Relaxed structures: Immm Li2PdO2(001) on P21/c ZrO2(11-1)

4 cells of Li2PdO2(001) on 1 of ZrO2(11-1), with [2-10] along [101]; the film is strained by +4.3% and −4.4% in the plane and +0.4% along its normal. The learned potential PET-MAD placed the film on the substrate, for up to three pairs of terminations. DFT then relaxed up to 6 Å on each side of the interface, with the rest of the substrate held and the rest of the film rigid, and the same atoms of each slab alone.

The interface (40 Li, 88 O, 20 Pd and 24 Zr atoms), relaxed in r2SCAN+rVV10:
172
Lattice="6.7735 0 0 3.2502 6.5664 0 0 0 56" pbc="T T F"
O 4.405 2.139 7.565
O 1.409 1.271 8.012
O 6.147 4.508 8.1
O 6.006 0.114 8.493
Zr 6.158 2.23 8.456
O 3.123 4.295 8.713
Zr 4.511 5.889 8.732
Zr 3.013 2.236 8.996
Zr 7.934 5.181 9.011
O 3.235 0.074 9.527
O 7.782 3.197 9.71
O 4.978 2.363 10.062
O 4.263 6.176 10.7
O 8.239 5.456 11.093
O 2.769 2.034 11.287
Zr 6.24 6.392 11.632
O 6.053 4.342 11.78
Zr 8.021 3.399 11.868
Zr 4.729 2.778 12.054
O 6.696 1.851 12.183
Zr 9.738 6.395 12.325
O 3.222 4.189 12.648
O 4.497 0.752 12.831
O 4.926 6.53 13.208
O 7.801 3.821 13.893
O 4.98 3.032 14.27
O 9.509 6.17 14.46
Zr 2.99 3.955 14.791
O 2.789 1.919 14.947
Zr 4.752 1.017 15.055
Zr 1.475 0.35 15.213
O 6.688 6.014 15.32
Zr 6.487 3.979 15.476
O 6.742 1.763 15.807
O 4.497 4.901 15.997
O 8.45 4.113 16.375
O 4.551 1.404 17.059
O 1.73 0.616 17.437
O 6.259 3.754 17.627
Zr 6.514 1.538 17.958
O 9.563 6.069 18.114
Zr 4.752 5.167 18.221
Zr 8.249 4.5 18.38
O 3.438 3.598 18.487
Zr 3.237 1.562 18.643
O 6.742 5.913 18.974
O 1.247 2.485 19.164
O 5.2 1.696 19.542
O 4.551 5.554 20.226
O 8.493 4.794 20.604
O 3.004 1.322 20.796
Zr 6.493 5.684 21.141
O 6.294 3.646 21.182
Zr 1.486 2.765 21.372
Zr 4.997 2.108 21.53
O 6.97 1.188 21.686
Zr 3.264 5.71 21.807
O 3.47 3.499 22.071
O 4.78 0.062 22.346
O 5.221 5.783 22.77
O 7.994 3.323 23.337
O 5.25 2.366 23.717
O 2.997 5.515 23.943
Zr 3.269 3.284 24.225
O 3.043 1.182 24.32
Zr 4.993 0.355 24.407
Zr 4.905 6.264 24.838
Zr 6.804 3.313 25.021
O 7.008 5.46 25.164
O 6.788 1.096 25.408
O 4.785 4.239 25.4
O 2.028 3.158 25.734
Li 3.586 3.649 26.909
Li 1.378 1.933 26.972
Li 6.498 5.311 27.017
O 1.979 0.116 27.101
Li 5.865 0.547 27.111
O 4.465 1.822 27.168
O 6.881 3.478 27.238
O 2.629 5.282 27.301
Pd 3.26 0.946 28.515
Pd 5.682 2.64 28.574
Pd 8.232 4.291 28.584
Pd 3.995 5.912 28.579
O 2.057 0.112 29.949
O 4.464 1.748 29.944
O 7 3.39 29.964
O 2.74 5.071 29.965
Li 5.377 0.131 30.428
Li 1.124 1.751 30.403
Li 3.61 3.409 30.427
Li 6.142 5.04 30.431
Li 3.246 0.937 31.312
Li 5.765 2.587 31.319
Li 8.255 4.22 31.332
Li 4.008 5.875 31.319
O 6.639 0.942 31.776
O 2.369 2.585 31.781
O 4.874 4.225 31.778
O 7.385 5.865 31.787
Pd 5.386 0.12 33.163
Pd 1.118 1.762 33.163
Pd 3.624 3.403 33.163
Pd 6.13 5.045 33.163
O 6.641 0.94 34.549
O 2.373 2.582 34.549
O 4.879 4.223 34.549
O 7.385 5.865 34.549
Li 3.252 0.94 35.004
Li 5.758 2.581 35.004
Li 8.264 4.223 35.004
Li 3.996 5.865 35.004
Li 5.386 0.119 35.921
Li 1.119 1.761 35.921
Li 3.624 3.402 35.921
Li 6.13 5.044 35.921
O 1.999 0.119 36.376
O 4.505 1.761 36.376
O 7.011 3.402 36.376
O 2.744 5.044 36.376
Pd 3.252 0.941 37.761
Pd 5.758 2.583 37.761
Pd 8.264 4.224 37.761
Pd 3.996 5.866 37.761
O 2.001 0.119 39.147
O 4.507 1.761 39.147
O 7.013 3.403 39.147
O 2.745 5.044 39.147
Li 5.386 0.119 39.602
Li 1.118 1.761 39.602
Li 3.624 3.402 39.602
Li 6.13 5.044 39.602
Li 3.252 0.94 40.519
Li 5.758 2.582 40.519
Li 8.264 4.223 40.519
Li 3.997 5.865 40.519
O 6.639 0.94 40.973
O 2.371 2.582 40.973
O 4.877 4.223 40.973
O 7.383 5.865 40.973
Pd 5.386 0.12 42.359
Pd 1.118 1.762 42.359
Pd 3.624 3.403 42.359
Pd 6.13 5.045 42.359
O 6.642 0.938 43.738
O 2.374 2.579 43.738
O 4.88 4.221 43.738
O 7.386 5.862 43.738
Li 3.254 0.937 44.196
Li 5.76 2.579 44.196
Li 8.266 4.221 44.196
Li 3.998 5.862 44.196
Li 5.385 0.113 45.091
Li 1.117 1.754 45.091
Li 3.623 3.396 45.091
Li 6.129 5.038 45.091
O 2.001 0.115 45.561
O 4.507 1.756 45.561
O 7.012 3.398 45.561
O 2.745 5.04 45.561
Pd 3.253 0.937 46.958
Pd 5.759 2.579 46.958
Pd 8.265 4.221 46.958
Pd 3.998 5.862 46.958
O 2.001 0.114 48.311
O 4.507 1.755 48.311
O 7.013 3.397 48.311
O 2.745 5.038 48.311
Li 5.376 0.11 48.455
Li 1.109 1.751 48.455
Li 3.615 3.393 48.455
Li 6.121 5.035 48.455

The strained slab of Immm Li2PdO2(001) alone (40 Li, 40 O and 20 Pd atoms), relaxed in r2SCAN+rVV10:
100
Lattice="6.7735 0 0 3.2502 6.5664 0 0 0 34.56" pbc="T T F"
Li 5.386 0.121 6.552
Li 1.118 1.763 6.552
Li 3.625 3.405 6.552
Li 6.131 5.046 6.553
O 2.006 0.125 6.718
O 4.513 1.767 6.719
O 7.018 3.408 6.718
O 2.751 5.05 6.719
Pd 3.258 0.947 8.082
Pd 5.764 2.589 8.082
Pd 8.27 4.23 8.082
Pd 4.003 5.872 8.082
O 2.005 0.127 9.478
O 4.511 1.769 9.478
O 7.017 3.41 9.478
O 2.749 5.052 9.478
Li 5.393 0.127 9.951
Li 1.125 1.769 9.951
Li 3.631 3.411 9.95
Li 6.137 5.052 9.951
Li 3.26 0.949 10.839
Li 5.764 2.59 10.839
Li 8.271 4.232 10.839
Li 4.004 5.874 10.838
O 6.645 0.949 11.302
O 2.378 2.59 11.302
O 4.883 4.232 11.302
O 7.389 5.873 11.302
Pd 5.392 0.128 12.685
Pd 1.125 1.769 12.685
Pd 3.631 3.411 12.685
Pd 6.137 5.053 12.685
O 6.647 0.948 14.07
O 2.379 2.589 14.07
O 4.885 4.231 14.07
O 7.391 5.873 14.07
Li 3.258 0.948 14.525
Li 5.764 2.589 14.525
Li 8.27 4.231 14.525
Li 4.003 5.872 14.525
Li 5.393 0.127 15.443
Li 1.125 1.769 15.443
Li 3.631 3.41 15.443
Li 6.137 5.052 15.443
O 2.006 0.127 15.897
O 4.511 1.769 15.897
O 7.017 3.41 15.897
O 2.75 5.052 15.897
Pd 3.259 0.949 17.282
Pd 5.764 2.59 17.282
Pd 8.27 4.232 17.282
Pd 4.003 5.873 17.282
O 2.007 0.127 18.668
O 4.513 1.769 18.668
O 7.019 3.41 18.668
O 2.751 5.052 18.668
Li 5.392 0.127 19.123
Li 1.125 1.768 19.123
Li 3.63 3.41 19.123
Li 6.136 5.052 19.123
Li 3.259 0.948 20.04
Li 5.765 2.589 20.04
Li 8.271 4.231 20.04
Li 4.003 5.873 20.04
O 6.645 0.948 20.494
O 2.378 2.589 20.494
O 4.884 4.231 20.494
O 7.39 5.873 20.494
Pd 5.392 0.128 21.88
Pd 1.125 1.769 21.88
Pd 3.631 3.411 21.88
Pd 6.137 5.053 21.88
O 6.648 0.945 23.259
O 2.381 2.587 23.259
O 4.887 4.229 23.259
O 7.393 5.87 23.259
Li 3.26 0.945 23.717
Li 5.766 2.587 23.717
Li 8.272 4.228 23.717
Li 4.005 5.87 23.717
Li 5.391 0.12 24.613
Li 1.123 1.762 24.613
Li 3.629 3.404 24.613
Li 6.135 5.045 24.613
O 2.007 0.122 25.082
O 4.513 1.764 25.082
O 7.019 3.406 25.082
O 2.751 5.047 25.082
Pd 3.26 0.945 26.479
Pd 5.766 2.587 26.479
Pd 8.271 4.228 26.479
Pd 4.004 5.87 26.479
O 2.007 0.121 27.833
O 4.513 1.763 27.833
O 7.019 3.405 27.833
O 2.751 5.046 27.833
Li 5.383 0.117 27.977
Li 1.115 1.759 27.977
Li 3.621 3.401 27.977
Li 6.127 5.042 27.977
